Relaxed structures: F-43m ZnSe(110) on I-42d AgGaS2(101)

3 cells of ZnSe(110) on 2 of AgGaS2(101), with [001] along [010]; the film is strained by +1.6% and −1.5% in the plane and −0.3% along its normal. The learned potential PET-MAD placed the film on the substrate, for up to three pairs of terminations. DFT then relaxed up to 6 Å on each side of the interface, with the rest of the substrate held and the rest of the film rigid, and the same atoms of each slab alone.

The interface (20 Ag, 20 Ga, 40 S, 30 Se and 30 Zn atoms), relaxed in r2SCAN+rVV10:
140
Lattice="5.7346 0 0 0 11.8003 0 0 0 57.6" pbc="T T F"
S 4.384 3.413 6.901
S 1.516 9.313 6.901
S 1.589 1.16 7.697
S 4.456 7.06 7.697
Ga 5.394 5.062 7.912
Ga 2.527 10.963 7.912
Ga 2.873 2.864 8.467
Ga 0.005 8.764 8.467
S 1.555 4.713 9.027
S 4.422 10.613 9.027
Ag 0.126 0.816 9.736
Ag 2.994 6.716 9.736
S 4.058 2.475 10.406
S 1.191 8.375 10.406
Ag 5.728 4.291 11
Ag 2.861 10.191 11
S 1.434 0.329 11.854
S 4.301 6.229 11.854
Ga 2.867 2.046 12.291
Ga 0 7.947 12.291
S 1.651 3.87 12.917
S 4.518 9.77 12.917
Ga 2.867 5.693 13.544
Ga 0 11.593 13.544
S 4.301 1.511 13.981
S 1.434 7.411 13.981
Ag 0 3.44 14.797
Ag 2.867 9.34 14.797
S 4.084 5.263 15.423
S 1.216 11.163 15.423
Ag 2.867 1.186 16.05
Ag 0 7.087 16.05
S 1.434 3.115 16.866
S 4.301 9.015 16.866
Ga 2.867 4.833 17.303
Ga 0 10.733 17.303
S 4.518 0.756 17.929
S 1.651 6.657 17.929
Ga 0 2.58 18.556
Ga 2.867 8.48 18.556
S 4.301 4.298 18.992
S 1.434 10.198 18.992
Ag 2.867 0.326 19.809
Ag 0 6.227 19.809
S 1.216 2.15 20.435
S 4.084 8.05 20.435
Ag 2.867 3.973 21.062
Ag 0 9.873 21.062
S 4.301 0.002 21.878
S 1.434 5.902 21.878
Ga 0 1.72 22.315
Ga 2.867 7.62 22.315
S 4.518 3.543 22.941
S 1.651 9.443 22.941
Ga 0 5.367 23.568
Ga 2.867 11.267 23.568
S 1.434 1.184 24.004
S 4.301 7.085 24.004
Ag 2.867 3.113 24.821
Ag 0 9.014 24.821
S 1.216 4.937 25.447
S 4.084 10.837 25.447
Ag 0.078 0.796 26.123
Ag 2.891 6.757 26.112
S 4.407 2.774 26.829
S 1.314 8.631 26.953
Ga 2.767 10.377 27.232
Ga 0.052 4.497 27.358
S 1.825 0.516 27.963
S 4.418 6.199 28.058
Ga 3.14 2.307 28.648
Ga 5.545 8.081 28.643
S 1.667 4.077 28.954
S 4.088 9.8 28.952
Ag 5.661 11.63 29.29
Ag 2.574 6.175 30.097
S 4.564 1.765 30.36
Ag 2.193 9.367 30.511
S 0.372 7.815 30.799
Ag 0.815 3.015 31.093
Zn 4.085 0.971 32.544
Zn 4.643 8.637 32.534
Se 3.097 6.731 32.615
Se 3.102 10.6 32.609
Se 2.658 2.894 32.856
Zn 4.106 4.719 33.227
Se 0.011 0.79 34.496
Zn 1.617 10.683 34.541
Zn 1.609 6.779 34.565
Se 0.176 8.717 34.616
Se 0.149 4.788 34.767
Zn 1.413 2.711 34.883
Zn 4.451 0.779 36.586
Se 2.965 6.764 36.62
Zn 4.442 8.721 36.595
Se 2.955 10.666 36.61
Se 3.01 2.771 36.694
Zn 4.371 4.803 36.691
Se 0.105 0.832 38.619
Zn 1.552 2.799 38.619
Se 0.105 4.765 38.619
Zn 1.552 6.732 38.619
Se 0.105 8.699 38.619
Zn 1.552 10.666 38.619
Zn 4.419 0.832 40.609
Se 2.972 2.799 40.608
Zn 4.419 4.766 40.609
Se 2.972 6.732 40.608
Zn 4.419 8.699 40.609
Se 2.972 10.665 40.608
Se 0.105 0.832 42.598
Zn 1.552 2.799 42.598
Se 0.105 4.765 42.598
Zn 1.552 6.732 42.598
Se 0.105 8.699 42.598
Zn 1.552 10.666 42.598
Zn 4.419 0.832 44.588
Se 2.972 2.799 44.587
Zn 4.419 4.766 44.588
Se 2.972 6.732 44.587
Zn 4.419 8.699 44.588
Se 2.972 10.665 44.587
Se 0.089 0.837 46.593
Zn 1.539 2.804 46.55
Se 0.089 4.77 46.593
Zn 1.539 6.738 46.55
Se 0.089 8.704 46.593
Zn 1.539 10.671 46.55
Se 2.98 2.807 48.54
Se 2.98 6.741 48.54
Se 2.98 10.674 48.54
Zn 4.431 0.841 48.645
Zn 4.431 4.774 48.645
Zn 4.431 8.708 48.645
Zn 1.139 2.807 50.059
Zn 1.139 6.741 50.059
Zn 1.139 10.674 50.059
Se 5.723 0.84 50.702
Se 5.723 4.774 50.702
Se 5.723 8.707 50.702

The strained slab of F-43m ZnSe(110) alone (30 Se and 30 Zn atoms), relaxed in r2SCAN+rVV10:
60
Lattice="5.7346 0 0 0 11.8003 0 0 0 32" pbc="T T F"
Se 2.849 2.808 6.899
Se 2.849 6.741 6.899
Se 2.851 10.675 6.9
Zn 4.001 0.841 7.541
Zn 4 4.774 7.54
Zn 4.001 8.706 7.54
Zn 1.561 2.808 8.959
Zn 1.562 6.741 8.959
Zn 1.561 10.675 8.959
Se 0.107 0.841 9.063
Se 0.107 4.774 9.062
Se 0.107 8.707 9.063
Se 2.954 2.805 11.01
Se 2.954 6.74 11.01
Se 2.954 10.673 11.01
Zn 4.406 0.839 11.056
Zn 4.406 4.772 11.056
Zn 4.406 8.706 11.057
Se 0.108 0.835 13.018
Zn 1.555 2.802 13.019
Se 0.108 4.769 13.018
Zn 1.555 6.736 13.019
Se 0.108 8.702 13.018
Zn 1.555 10.669 13.019
Zn 4.422 0.836 15.008
Se 2.975 2.802 15.008
Zn 4.422 4.769 15.008
Se 2.975 6.736 15.008
Zn 4.422 8.703 15.008
Se 2.975 10.669 15.008
Se 0.108 0.835 16.998
Zn 1.555 2.802 16.998
Se 0.108 4.769 16.998
Zn 1.555 6.736 16.998
Se 0.108 8.702 16.998
Zn 1.555 10.669 16.998
Zn 4.422 0.836 18.988
Se 2.975 2.802 18.987
Zn 4.422 4.769 18.988
Se 2.975 6.736 18.987
Zn 4.422 8.703 18.988
Se 2.975 10.669 18.987
Zn 1.543 2.808 20.95
Zn 1.543 6.741 20.95
Zn 1.543 10.675 20.95
Se 0.092 0.841 20.993
Se 0.092 4.774 20.993
Se 0.092 8.707 20.993
Se 2.983 2.811 22.939
Se 2.983 6.744 22.939
Se 2.983 10.678 22.939
Zn 4.434 0.845 23.045
Zn 4.434 4.778 23.045
Zn 4.434 8.711 23.045
Zn 1.142 2.811 24.458
Zn 1.142 6.744 24.458
Zn 1.142 10.678 24.458
Se 5.726 0.844 25.101
Se 5.726 4.777 25.101
Se 5.726 8.711 25.101

The interface (20 Ag, 20 Ga, 40 S, 30 Se and 30 Zn atoms), relaxed in r2SCAN+rVV10:
140
Lattice="5.7346 0 0 0 11.8003 0 0 0 57.6" pbc="T T F"
S 0.87 5.686 6.871
S 3.737 11.586 6.871
Ag 2.686 4.28 7.331
Ag 5.554 10.181 7.331
Ag 5.454 1.109 8.115
Ag 2.586 7.009 8.115
S 4.417 3.369 8.645
S 1.55 9.27 8.645
Ga 0.081 5.209 8.909
Ga 2.948 11.109 8.909
S 1.679 1.091 9.636
S 4.546 6.991 9.636
Ga 2.863 2.936 10.289
Ga 5.731 8.836 10.289
S 1.426 4.65 10.705
S 4.293 10.55 10.705
Ag 0.019 0.664 11.51
Ag 2.886 6.564 11.51
S 4.084 2.476 12.153
S 1.216 8.376 12.153
Ag 0 4.3 12.779
Ag 2.867 10.2 12.779
S 1.434 0.329 13.595
S 4.301 6.229 13.595
Ga 2.867 2.046 14.032
Ga 0 7.947 14.032
S 1.651 3.87 14.659
S 4.518 9.77 14.659
Ga 2.867 5.693 15.285
Ga 0 11.593 15.285
S 4.301 1.511 15.722
S 1.434 7.411 15.722
Ag 0 3.44 16.538
Ag 2.867 9.34 16.538
S 4.084 5.263 17.165
S 1.216 11.163 17.165
Ag 2.867 1.186 17.791
Ag 0 7.087 17.791
S 1.434 3.115 18.607
S 4.301 9.015 18.607
Ga 2.867 4.833 19.044
Ga 0 10.733 19.044
S 4.518 0.756 19.67
S 1.651 6.657 19.67
Ga 0 2.58 20.297
Ga 2.867 8.48 20.297
S 4.301 4.298 20.734
S 1.434 10.198 20.734
Ag 2.867 0.326 21.55
Ag 0 6.227 21.55
S 1.216 2.15 22.176
S 4.084 8.05 22.176
Ag 2.867 3.973 22.803
Ag 0 9.873 22.803
S 4.301 0.002 23.619
S 1.434 5.902 23.619
Ga 0 1.72 24.056
Ga 2.867 7.62 24.056
S 4.518 3.543 24.682
S 1.651 9.443 24.682
Ga 0 5.367 25.309
Ga 2.867 11.267 25.309
S 4.338 7.111 25.748
S 1.41 1.169 25.76
Ag 2.905 3.064 26.572
Ag 0.106 9.017 26.679
S 4.174 10.896 27.088
S 1.11 4.812 27.25
Ag 3.02 6.312 27.775
Ag 5.674 1.057 27.896
S 1.854 8.554 28.496
S 4.078 2.829 28.797
Ga 2.962 10.53 28.996
Ga 5.637 4.462 29.182
Ga 5.641 8.32 29.493
S 1.574 0.317 29.698
S 4.578 6.421 29.805
S 4.872 10.262 30.225
Ga 2.671 2.097 30.489
S 1.09 3.715 30.968
Se 3.743 1.31 32.555
Zn 4.636 10.763 32.647
Zn 5.239 3.337 32.731
Se 3.57 5.045 32.691
Se 3.191 8.876 32.694
Zn 4.593 7.068 33.272
Zn 2.153 1.124 34.533
Se 0.59 11.001 34.486
Zn 2.226 5.014 34.673
Se 0.762 3.085 34.751
Se 0.705 6.992 34.766
Zn 2.031 9.03 34.761
Se 3.517 1.105 36.596
Zn 5.025 10.988 36.605
Zn 4.972 3.066 36.669
Se 3.565 5.053 36.707
Zn 4.965 7.032 36.701
Se 3.548 9.029 36.676
Zn 2.121 1.129 38.646
Se 0.674 3.096 38.646
Zn 2.121 5.063 38.646
Se 0.674 7.029 38.646
Zn 2.121 8.996 38.646
Se 0.674 10.963 38.646
Se 3.541 1.129 40.636
Zn 4.989 3.096 40.636
Se 3.541 5.063 40.636
Zn 4.989 7.03 40.636
Se 3.541 8.996 40.636
Zn 4.989 10.963 40.636
Zn 2.121 1.129 42.626
Se 0.674 3.096 42.625
Zn 2.121 5.063 42.626
Se 0.674 7.029 42.625
Zn 2.121 8.996 42.626
Se 0.674 10.963 42.625
Se 3.541 1.129 44.615
Zn 4.989 3.096 44.615
Se 3.541 5.063 44.615
Zn 4.989 7.03 44.615
Se 3.541 8.996 44.615
Zn 4.989 10.963 44.615
Zn 2.109 1.135 46.577
Se 0.658 3.101 46.621
Zn 2.109 5.068 46.577
Se 0.658 7.034 46.621
Zn 2.109 9.002 46.577
Se 0.658 10.968 46.621
Se 3.549 1.138 48.567
Se 3.549 5.071 48.567
Se 3.549 9.005 48.567
Zn 5.001 3.105 48.673
Zn 5.001 7.038 48.673
Zn 5.001 10.972 48.673
Zn 1.708 1.138 50.086
Zn 1.708 5.072 50.086
Zn 1.708 9.005 50.086
Se 0.558 3.104 50.729
Se 0.558 7.038 50.729
Se 0.558 10.971 50.729
